Relaxed crystal structures

PrCo3B2 (P6/mmm), relaxed in PBE:
{"group": "P6/mmm", "cell": {"a": 5.122, "c": 3.022}, "sites": [["Pr", "1a", 0, 0, 0], ["B", "2c", "1/3", "2/3", 0], ["Co", "3g", 0.5, 0, 0.5]]}

Pr3Co11B4 (P6/mmm), relaxed in PBE:
{"group": "P6/mmm", "cell": {"a": 5.158, "c": 9.718}, "sites": [["Pr", "1a", 0, 0, 0], ["Pr", "2e", 0, 0, 0.3409], ["Co", "2c", "1/3", "2/3", 0], ["Co", "3g", 0.5, 0, 0.5], ["Co", "6i", 0.5, 0, 0.2046], ["B", "4h", "1/3", "2/3", 0.35]]}

Pr2Co9B6 (R-3m), relaxed in PBE:
{"group": "R-3m", "cell": {"a": 9.25, "c": 7.883}, "sites": [["Pr", "6c", 0, 0, 0.28], ["Co", "9d", 0.5, 0, 0.5], ["Co", "18h", 0.4956, 0.5044, 0.1713], ["B", "18f", 0.3358, 0, 0]]}

Pr2Co13B4 (P-6m2), relaxed in PBE:
{"group": "P-6m2", "cell": {"a": 5.22, "c": 9.287}, "sites": [["Pr", "2g", 0, 0, 0.3256], ["Co", "1c", "1/3", "2/3", 0], ["Co", "3j", 0.8436, 0.1564, 0], ["Co", "6n", 0.5027, 0.4973, 0.2031], ["Co", "3k", 0.4989, 0.5011, 0.5], ["B", "2h", "1/3", "2/3", 0.3454], ["B", "2i", "2/3", "1/3", 0.3516]]}

PrCo4B3 (P4/nbm), relaxed in PBE:
{"group": "P4/nbm", "origin": 1, "cell": {"a": 4.967, "c": 7.412}, "sites": [["Pr", "2d", 0, 0.5, 0.5], ["Co", "8m", 0.1746, 0.6746, 0.1454], ["B", "2a", 0, 0, 0], ["B", "4g", 0, 0, 0.2594]]}

PrCo6B3 (R32), relaxed in PBE:
{"group": "R32", "cell": {"a": 8.99, "c": 9.433}, "sites": [["Pr", "6c", 0, 0, 0.3245], ["Co", "9d", 0.1395, 0, 0], ["Co", "9e", 0.4932, 0, 0.5], ["Co", "18f", 0.4937, 0.49, 0.1462], ["B", "9d", 0.3534, 0, 0], ["B", "9d", 0.7027, 0, 0]]}

PrCo5P3 (Cmcm), relaxed in PBE:
{"group": "Cmcm", "cell": {"a": 3.622, "b": 11.421, "c": 11.403}, "sites": [["Pr", "4c", 0, 0.839, 0.25], ["Co", "4a", 0, 0, 0], ["Co", "8f", 0, 0.5543, 0.1424], ["Co", "8f", 0, 0.1984, 0.0687], ["P", "4c", 0, 0.1098, 0.25], ["P", "8f", 0, 0.383, 0.0381]]}
